Relaxed structures: Ibam SiSe2(100) on Pbca HfO2(011)

2 cells of SiSe2(100) on 2 of HfO2(011), with [010] along [100]; the film is strained by +4.5% and −3.9% in the plane and −1.1% along its normal. The learned potential PET-MAD placed the film on the substrate, for up to three pairs of terminations. DFT then relaxed up to 6 Å on each side of the interface, with the rest of the substrate held and the rest of the film rigid, and the same atoms of each slab alone.

The interface (64 Hf, 128 O, 48 Se and 24 Si atoms), relaxed in r2SCAN+rVV10:
264
Lattice="10.074 0 0 0 11.2489 0 0 0 51.2" pbc="T T F"
O 0.531 0.666 6.899
O 5.568 0.666 6.899
O 2.388 6.559 7.039
O 7.425 6.559 7.039
Hf 1.381 4.963 7.603
Hf 6.418 4.963 7.603
O 2.559 3.293 7.686
O 7.596 3.293 7.686
Hf 4.285 10.659 7.691
Hf 9.322 10.659 7.691
O 0.095 3.296 7.804
O 5.132 3.296 7.804
O 0.124 8.842 7.837
O 5.162 8.842 7.837
O 2.68 9.297 7.979
O 7.717 9.297 7.979
O 4.642 5.66 8.246
O 9.679 5.66 8.246
Hf 3.68 7.471 8.287
Hf 8.717 7.471 8.287
Hf 1.297 1.777 8.387
Hf 6.334 1.777 8.387
O 3.07 0.688 8.611
O 8.107 0.688 8.611
Hf 3.849 3.843 9.279
Hf 8.886 3.843 9.279
O 2.065 5.073 9.437
O 7.102 5.073 9.437
O 0.369 11.083 9.38
O 5.406 11.083 9.38
Hf 1.353 9.248 9.583
Hf 6.39 9.248 9.583
O 0.026 7.657 10.048
O 5.063 7.657 10.048
O 0.064 2.301 10.142
O 5.101 2.301 10.142
O 2.563 7.576 10.063
O 7.601 7.576 10.063
O 2.558 2.433 10.319
O 7.595 2.433 10.319
Hf 3.752 0.721 10.632
Hf 8.79 0.721 10.632
O 3.097 10.027 10.573
O 8.134 10.027 10.573
O 4.475 5.002 10.91
O 9.512 5.002 10.91
Hf 1.214 6.138 10.978
Hf 6.251 6.138 10.978
Hf 3.833 8.391 11.665
Hf 8.87 8.391 11.665
O 0.644 9.457 11.656
O 5.681 9.457 11.656
Hf 1.23 2.569 11.98
Hf 6.267 2.569 11.98
O 1.879 4.489 12.093
O 6.915 4.489 12.093
O 2.506 0.842 12.295
O 7.543 0.842 12.295
O 5.025 0.785 12.404
O 10.062 0.785 12.404
O 2.506 6.882 12.512
O 7.543 6.882 12.512
O 5.025 6.825 12.621
O 10.062 6.825 12.621
O 4.375 3.171 12.839
O 9.412 3.171 12.839
Hf 3.749 5.109 12.919
Hf 8.786 5.109 12.919
O 3.181 9.522 13.219
O 8.218 9.522 13.219
Hf 1.288 10.563 13.243
Hf 6.325 10.563 13.243
Hf 3.749 1.519 13.983
Hf 8.786 1.519 13.983
O 1.856 2.561 14.006
O 6.893 2.561 14.006
Hf 1.288 6.974 14.307
Hf 6.325 6.974 14.307
O 0.662 8.912 14.386
O 5.699 8.912 14.386
O 0.012 5.258 14.605
O 5.049 5.258 14.605
O 2.531 5.201 14.713
O 7.568 5.201 14.713
O 0.012 0.049 14.822
O 5.049 0.049 14.822
O 2.531 11.241 14.931
O 7.568 11.241 14.931
O 3.181 7.588 15.149
O 8.218 7.588 15.149
Hf 3.807 9.525 15.229
Hf 8.844 9.525 15.229
O 4.375 2.689 15.529
O 9.412 2.689 15.529
Hf 1.23 3.731 15.553
Hf 6.267 3.731 15.553
Hf 3.807 5.936 16.293
Hf 8.844 5.936 16.293
O 0.662 6.977 16.316
O 5.699 6.977 16.316
Hf 1.23 0.142 16.617
Hf 6.267 0.142 16.617
O 1.856 2.079 16.696
O 6.893 2.079 16.696
O 2.506 9.674 16.915
O 7.543 9.674 16.915
O 5.025 9.617 17.023
O 10.062 9.617 17.023
O 2.506 4.465 17.132
O 7.543 4.465 17.132
O 5.025 4.408 17.241
O 10.062 4.408 17.241
O 4.375 0.755 17.459
O 9.412 0.755 17.459
Hf 3.749 2.692 17.538
Hf 8.786 2.692 17.538
O 3.181 7.105 17.839
O 8.218 7.105 17.839
Hf 1.288 8.147 17.863
Hf 6.325 8.147 17.863
O 1.856 0.144 18.626
O 6.893 0.144 18.626
Hf 3.749 10.352 18.603
Hf 8.786 10.352 18.603
Hf 1.288 4.558 18.927
Hf 6.325 4.558 18.927
O 0.662 6.495 19.006
O 5.699 6.495 19.006
O 0.012 2.841 19.225
O 5.049 2.841 19.225
O 2.531 2.785 19.333
O 7.568 2.785 19.333
O 0.012 8.881 19.442
O 5.049 8.881 19.442
O 2.551 8.81 19.549
O 7.586 8.808 19.55
O 3.167 5.166 19.749
O 8.196 5.175 19.75
Hf 3.813 7.085 19.861
Hf 8.844 7.09 19.862
O 4.382 0.216 20.188
O 9.433 0.218 20.181
Hf 1.213 1.279 20.179
Hf 6.245 1.275 20.175
Hf 3.824 3.518 20.871
Hf 8.855 3.536 20.881
O 5.609 4.645 20.941
O 0.573 4.654 20.937
Hf 1.286 8.933 21.201
Hf 6.319 8.946 21.219
O 6.98 10.879 21.249
O 1.926 10.88 21.279
O 2.486 7.218 21.523
O 7.525 7.234 21.533
O 4.983 7.343 21.69
O 10.017 7.349 21.693
O 5.015 1.997 21.809
O 10.057 2.014 21.804
O 2.482 2.081 21.783
O 7.513 2.091 21.76
Hf 8.733 0.417 22.239
Hf 3.695 0.392 22.27
O 2.984 4.581 22.411
O 8.025 4.601 22.418
O 4.669 9.809 22.455
O 9.703 9.818 22.451
Hf 1.189 5.811 22.569
Hf 6.241 5.809 22.566
O 1.963 8.959 23.217
O 6.993 8.965 23.248
Hf 3.742 7.883 23.419
Hf 8.777 7.872 23.432
Hf 6.39 2.179 23.536
Hf 1.351 2.188 23.55
O 0.404 4.008 23.607
O 5.449 4.005 23.624
O 7.384 0.359 23.784
O 2.353 0.361 23.855
O 4.91 0.791 24.022
O 9.944 0.804 24.007
O 4.942 6.374 24.034
O 9.982 6.376 24.036
Hf 0.755 10.243 24.137
Hf 3.656 4.695 24.248
O 2.483 6.362 24.156
O 7.516 6.37 24.155
Hf 5.811 10.247 24.214
Hf 8.707 4.7 24.292
O 7.773 3.015 24.717
O 2.652 3.094 24.809
O 4.449 9.001 24.938
O 9.548 8.985 24.938
Se 7.563 10.432 26.584
Se 5.36 2.332 26.941
Se 5.566 7.299 26.897
Se 8.366 4.83 27.285
Si 6.426 0.615 27.967
Si 6.491 8.996 28.039
Si 6.89 3.382 28.271
Si 6.932 6.267 28.37
Se 5.082 10.437 29.116
Se 7.935 1.674 29.318
Se 7.954 7.965 29.468
Se 5.865 4.787 29.731
Se 3.034 2.026 29.899
Se 0.574 4.815 29.931
Se 3.039 7.623 29.898
Se 0.599 10.439 29.898
Si 1.82 0.604 31.185
Si 1.814 3.417 31.213
Si 1.817 6.223 31.195
Si 1.821 9.034 31.199
Se 0.592 1.996 32.489
Se 3.046 4.83 32.485
Se 0.592 7.621 32.489
Se 3.046 10.454 32.485
Se 5.621 1.997 32.876
Se 8.086 4.83 32.873
Se 5.621 7.622 32.876
Se 8.086 10.454 32.873
Si 6.854 0.6 34.174
Si 6.854 3.414 34.153
Si 6.854 6.225 34.174
Si 6.854 9.039 34.153
Se 8.083 2.018 35.455
Se 5.628 4.808 35.459
Se 8.083 7.642 35.455
Se 5.628 10.433 35.459
Se 3.049 2.017 35.843
Se 0.584 4.809 35.846
Se 3.049 7.642 35.843
Se 0.584 10.434 35.846
Si 1.817 0.602 37.123
Si 1.817 3.412 37.144
Si 1.817 6.226 37.123
Si 1.817 9.037 37.144
Se 0.592 1.996 38.429
Se 3.046 4.83 38.425
Se 0.592 7.621 38.429
Se 3.046 10.454 38.425
Se 5.621 1.997 38.816
Se 8.086 4.83 38.813
Se 5.621 7.622 38.816
Se 8.086 10.454 38.813
Si 6.855 0.601 40.104
Si 6.851 3.417 40.087
Si 6.855 6.225 40.104
Si 6.851 9.041 40.087
Se 8.084 2.016 41.38
Se 5.624 4.817 41.386
Se 8.084 7.64 41.38
Se 5.624 10.441 41.386
Se 3.069 2.012 41.754
Se 0.552 4.823 41.763
Se 3.069 7.637 41.754
Se 0.552 10.447 41.763
Si 1.813 0.606 43.017
Si 1.816 3.417 43.02
Si 1.813 6.231 43.017
Si 1.816 9.042 43.02
Se 0.581 2.011 44.297
Se 3.061 4.827 44.286
Se 0.581 7.636 44.297
Se 3.061 10.452 44.286

The strained slab of Ibam SiSe2(100) alone (48 Se and 24 Si atoms), relaxed in r2SCAN+rVV10:
72
Lattice="10.074 0 0 0 11.2489 0 0 0 30.72" pbc="T T F"
Se 5.606 2.013 6.717
Se 8.083 4.825 6.723
Se 5.606 7.637 6.717
Se 8.083 10.45 6.723
Si 6.841 0.606 7.996
Si 6.842 3.417 7.994
Si 6.841 6.231 7.996
Si 6.842 9.042 7.994
Se 8.097 2.012 9.259
Se 5.584 4.823 9.255
Se 8.097 7.636 9.259
Se 5.584 10.448 9.255
Se 3.038 2.016 9.62
Se 0.577 4.815 9.62
Se 3.038 7.64 9.62
Se 0.577 10.439 9.62
Si 1.809 0.601 10.898
Si 1.806 3.415 10.917
Si 1.809 6.225 10.898
Si 1.806 9.039 10.917
Se 0.583 1.996 12.194
Se 3.038 4.83 12.191
Se 0.583 7.621 12.194
Se 3.038 10.454 12.191
Se 5.613 1.997 12.582
Se 8.078 4.83 12.578
Se 5.613 7.622 12.582
Se 8.078 10.454 12.578
Si 6.846 0.6 13.88
Si 6.846 3.414 13.859
Si 6.846 6.225 13.88
Si 6.846 9.039 13.859
Se 8.075 2.018 15.161
Se 5.62 4.808 15.165
Se 8.075 7.642 15.161
Se 5.62 10.433 15.165
Se 3.041 2.017 15.549
Se 3.041 7.642 15.549
Se 0.576 4.809 15.552
Se 0.576 10.434 15.552
Si 1.809 0.602 16.829
Si 1.809 6.226 16.829
Si 1.809 3.412 16.85
Si 1.809 9.037 16.85
Se 0.583 1.996 18.135
Se 3.038 4.83 18.131
Se 0.583 7.621 18.135
Se 3.038 10.454 18.131
Se 5.613 1.997 18.522
Se 8.078 4.83 18.519
Se 5.613 7.622 18.522
Se 8.078 10.454 18.519
Si 6.847 0.601 19.81
Si 6.843 3.417 19.793
Si 6.847 6.225 19.81
Si 6.843 9.041 19.793
Se 8.076 2.016 21.086
Se 5.616 4.817 21.091
Se 8.076 7.64 21.086
Se 5.616 10.441 21.091
Se 3.061 2.012 21.46
Se 0.544 4.823 21.469
Se 3.061 7.637 21.46
Se 0.544 10.447 21.469
Si 1.805 0.606 22.723
Si 1.808 3.417 22.725
Si 1.805 6.231 22.723
Si 1.808 9.042 22.725
Se 0.573 2.011 24.003
Se 3.053 4.827 23.992
Se 0.573 7.636 24.003
Se 3.053 10.452 23.992
